Relaxed structures: Fm-3m ScN(100) on Pn-3m SiC2N4(110)

6 cells of ScN(100) on 1 of SiC2N4(110), with [011] along [001]; the film is strained by +4.2% and −1.7% in the plane and −0.4% along its normal. The learned potential PET-MAD placed the film on the substrate, for up to three pairs of terminations. DFT then relaxed up to 6 Å on each side of the interface, with the rest of the substrate held and the rest of the film rigid, and the same atoms of each slab alone.

The interface (16 C, 92 N, 60 Sc and 8 Si atoms), relaxed in r2SCAN+rVV10:
176
Lattice="6.6394 0 0 0 9.3895 0 0 0 56" pbc="T T F"
N 1.834 4.974 7.532
C 1.459 5.056 8.649
N 1.134 5.14 9.874
N 4.663 1.501 10.755
C 5.068 2.673 10.871
N 5.552 3.739 10.942
N 5.458 6.465 10.894
Si 6.593 5.148 10.978
C 4.733 7.362 11.108
N 3.877 8.237 11.353
Si 3.689 0.442 11.507
N 2.428 1.003 12.408
N 0.524 5.235 12.568
C 1.696 0.453 13.232
C 1.457 4.982 13.294
N 0.966 0 14.04
N 2.354 4.695 14.04
Si 0 0 15.406
N 5.674 1.366 15.406
C 4.98 2.347 15.406
N 4.286 3.329 15.406
Si 3.32 4.695 15.406
N 4.286 6.061 15.406
C 4.98 7.042 15.406
N 5.674 8.024 15.406
N 0.966 0 16.772
N 2.354 4.695 16.772
C 1.66 0 17.753
C 1.66 4.695 17.753
N 2.354 0 18.734
N 0.966 4.695 18.734
Si 3.32 0 20.1
N 4.286 1.366 20.1
C 4.98 2.347 20.1
N 5.674 3.329 20.1
Si 0 4.695 20.1
N 5.674 6.061 20.1
C 4.98 7.042 20.1
N 4.286 8.024 20.1
N 2.336 0.024 21.456
N 0.975 4.713 21.46
C 1.267 9.248 21.985
C 1.507 4.556 22.526
N 0.19 9.088 22.504
N 2.057 4.414 23.599
Si 6.088 9.096 24.03
N 5.136 1.11 24.101
Si 3.722 4.399 24.081
N 5.149 7.685 24.1
C 4.534 1.995 24.626
C 4.55 6.8 24.629
N 3.923 2.965 25.095
N 3.941 5.83 25.1
N 0.558 9.107 25.297
C 1.827 9.097 25.264
N 3.003 9.09 25.365
Sc 3.549 2.838 27.578
Sc 3.55 5.975 27.579
Sc 0.187 9.102 27.597
Sc 3.534 9.101 27.553
N 1.878 1.324 27.718
N 5.204 1.274 27.672
Sc 0.244 2.845 27.676
N 1.894 4.407 27.665
N 5.246 4.406 27.695
Sc 0.244 5.97 27.677
N 1.876 7.488 27.718
N 5.205 7.539 27.672
Sc 1.894 1.268 29.823
Sc 5.194 1.27 29.821
N 0.23 2.843 29.838
N 3.554 2.847 29.837
Sc 1.914 4.407 29.827
Sc 5.198 4.407 29.825
N 0.23 5.971 29.838
N 3.555 5.967 29.837
Sc 1.895 7.547 29.823
Sc 5.193 7.545 29.821
N 0.219 9.102 29.849
N 3.544 9.102 29.846
N 1.889 1.281 32.086
N 5.206 1.279 32.08
Sc 0.23 2.842 32.055
Sc 3.55 2.84 32.059
N 1.89 4.407 32.075
N 5.211 4.407 32.083
Sc 0.23 5.973 32.055
Sc 3.55 5.975 32.059
N 1.889 7.534 32.087
N 5.206 7.536 32.08
Sc 0.226 9.102 32.054
Sc 3.546 9.102 32.06
Sc 1.889 1.278 34.29
Sc 5.208 1.278 34.29
N 0.229 2.843 34.29
N 3.548 2.843 34.29
Sc 1.889 4.407 34.29
Sc 5.208 4.407 34.29
N 0.229 5.972 34.29
N 3.548 5.972 34.29
Sc 1.889 7.537 34.29
Sc 5.208 7.537 34.29
N 0.229 9.102 34.29
N 3.548 9.102 34.29
N 1.889 1.278 36.534
N 5.208 1.278 36.534
Sc 0.229 2.843 36.534
Sc 3.548 2.843 36.534
N 1.889 4.407 36.534
N 5.208 4.407 36.534
Sc 0.229 5.972 36.534
Sc 3.548 5.972 36.534
N 1.889 7.537 36.534
N 5.208 7.537 36.534
Sc 0.229 9.102 36.534
Sc 3.548 9.102 36.534
Sc 1.889 1.278 38.777
Sc 5.208 1.278 38.777
N 0.229 2.843 38.777
N 3.548 2.843 38.777
Sc 1.889 4.407 38.777
Sc 5.208 4.407 38.777
N 0.229 5.972 38.777
N 3.548 5.972 38.777
Sc 1.889 7.537 38.777
Sc 5.208 7.537 38.777
N 0.229 9.102 38.777
N 3.548 9.102 38.777
N 1.889 1.278 41.021
N 5.208 1.278 41.021
Sc 0.229 2.843 41.021
Sc 3.548 2.843 41.021
N 1.889 4.407 41.021
N 5.208 4.407 41.021
Sc 0.229 5.972 41.021
Sc 3.548 5.972 41.021
N 1.889 7.537 41.021
N 5.208 7.537 41.021
Sc 0.229 9.102 41.021
Sc 3.548 9.102 41.021
Sc 1.889 1.278 43.264
Sc 5.208 1.278 43.264
N 0.229 2.843 43.264
N 3.548 2.843 43.264
Sc 1.889 4.407 43.264
Sc 5.208 4.407 43.264
N 0.229 5.972 43.264
N 3.548 5.972 43.264
Sc 1.889 7.537 43.264
Sc 5.208 7.537 43.264
N 0.229 9.102 43.264
N 3.548 9.102 43.264
N 1.887 1.276 45.489
N 5.207 1.276 45.489
Sc 0.231 2.843 45.473
Sc 3.55 2.843 45.473
N 1.887 4.406 45.489
N 5.207 4.406 45.489
Sc 0.231 5.973 45.473
Sc 3.55 5.973 45.473
N 1.887 7.536 45.489
N 5.207 7.536 45.489
Sc 0.231 9.102 45.473
Sc 3.55 9.102 45.473
Sc 1.888 1.276 47.627
Sc 5.208 1.276 47.627
Sc 1.888 4.406 47.627
Sc 5.208 4.406 47.627
Sc 1.888 7.536 47.627
Sc 5.208 7.536 47.627
N 0.229 2.841 47.656
N 3.549 2.841 47.656
N 0.229 5.97 47.656
N 3.549 5.97 47.656
N 0.229 9.1 47.656
N 3.549 9.1 47.656

The strained slab of Fm-3m ScN(100) alone (60 N and 60 Sc atoms), relaxed in r2SCAN+rVV10:
120
Lattice="6.6394 0 0 0 9.3895 0 0 0 33.6" pbc="T T F"
N 2.055 1.144 6.798
N 5.375 1.144 6.798
Sc 0.395 2.709 6.806
Sc 3.715 2.709 6.806
N 2.055 4.274 6.798
N 5.375 4.274 6.798
Sc 0.395 5.839 6.806
Sc 3.715 5.839 6.806
N 2.055 7.404 6.798
N 5.375 7.404 6.798
Sc 0.395 8.969 6.806
Sc 3.715 8.969 6.806
Sc 2.055 1.144 8.966
Sc 5.375 1.144 8.966
N 0.395 2.709 8.959
N 3.715 2.709 8.959
Sc 2.055 4.274 8.966
Sc 5.375 4.274 8.966
N 0.395 5.839 8.959
N 3.715 5.839 8.959
Sc 2.055 7.404 8.966
Sc 5.375 7.404 8.966
N 0.395 8.969 8.959
N 3.715 8.969 8.959
N 2.055 1.144 11.196
N 5.375 1.144 11.196
Sc 0.395 2.709 11.196
Sc 3.715 2.709 11.196
N 2.055 4.274 11.196
N 5.375 4.274 11.196
Sc 0.395 5.839 11.196
Sc 3.715 5.839 11.196
N 2.055 7.404 11.196
N 5.375 7.404 11.196
Sc 0.395 8.969 11.196
Sc 3.715 8.969 11.196
Sc 2.055 1.144 13.416
Sc 5.375 1.144 13.416
N 0.395 2.709 13.416
N 3.715 2.709 13.416
Sc 2.055 4.274 13.416
Sc 5.375 4.274 13.416
N 0.395 5.839 13.416
N 3.715 5.839 13.416
Sc 2.055 7.404 13.416
Sc 5.375 7.404 13.416
N 0.395 8.969 13.416
N 3.715 8.969 13.416
N 2.055 1.144 15.659
N 5.375 1.144 15.659
Sc 0.395 2.709 15.659
Sc 3.715 2.709 15.659
N 2.055 4.274 15.659
N 5.375 4.274 15.659
Sc 0.395 5.839 15.659
Sc 3.715 5.839 15.659
N 2.055 7.404 15.659
N 5.375 7.404 15.659
Sc 0.395 8.969 15.659
Sc 3.715 8.969 15.659
Sc 2.055 1.144 17.903
Sc 5.375 1.144 17.903
N 0.395 2.709 17.903
N 3.715 2.709 17.903
Sc 2.055 4.274 17.903
Sc 5.375 4.274 17.903
N 0.395 5.839 17.903
N 3.715 5.839 17.903
Sc 2.055 7.404 17.903
Sc 5.375 7.404 17.903
N 0.395 8.969 17.903
N 3.715 8.969 17.903
N 2.055 1.144 20.146
N 5.375 1.144 20.146
Sc 0.395 2.709 20.146
Sc 3.715 2.709 20.146
N 2.055 4.274 20.146
N 5.375 4.274 20.146
Sc 0.395 5.839 20.146
Sc 3.715 5.839 20.146
N 2.055 7.404 20.146
N 5.375 7.404 20.146
Sc 0.395 8.969 20.146
Sc 3.715 8.969 20.146
Sc 2.055 1.144 22.39
Sc 5.375 1.144 22.39
N 0.395 2.709 22.39
N 3.715 2.709 22.39
Sc 2.055 4.274 22.39
Sc 5.375 4.274 22.39
N 0.395 5.839 22.39
N 3.715 5.839 22.39
Sc 2.055 7.404 22.39
Sc 5.375 7.404 22.39
N 0.395 8.969 22.39
N 3.715 8.969 22.39
N 2.054 1.143 24.614
N 5.373 1.143 24.614
Sc 0.397 2.709 24.598
Sc 3.717 2.709 24.598
N 2.054 4.272 24.614
N 5.373 4.272 24.614
Sc 0.397 5.839 24.598
Sc 3.717 5.839 24.598
N 2.054 7.402 24.614
N 5.373 7.402 24.614
Sc 0.397 8.969 24.598
Sc 3.717 8.969 24.598
Sc 2.054 1.143 26.752
Sc 5.374 1.143 26.752
N 0.396 2.707 26.782
N 3.715 2.707 26.782
Sc 2.054 4.273 26.752
Sc 5.374 4.273 26.752
N 0.396 5.837 26.782
N 3.715 5.837 26.782
Sc 2.054 7.403 26.752
Sc 5.374 7.403 26.752
N 0.396 8.967 26.782
N 3.715 8.967 26.782
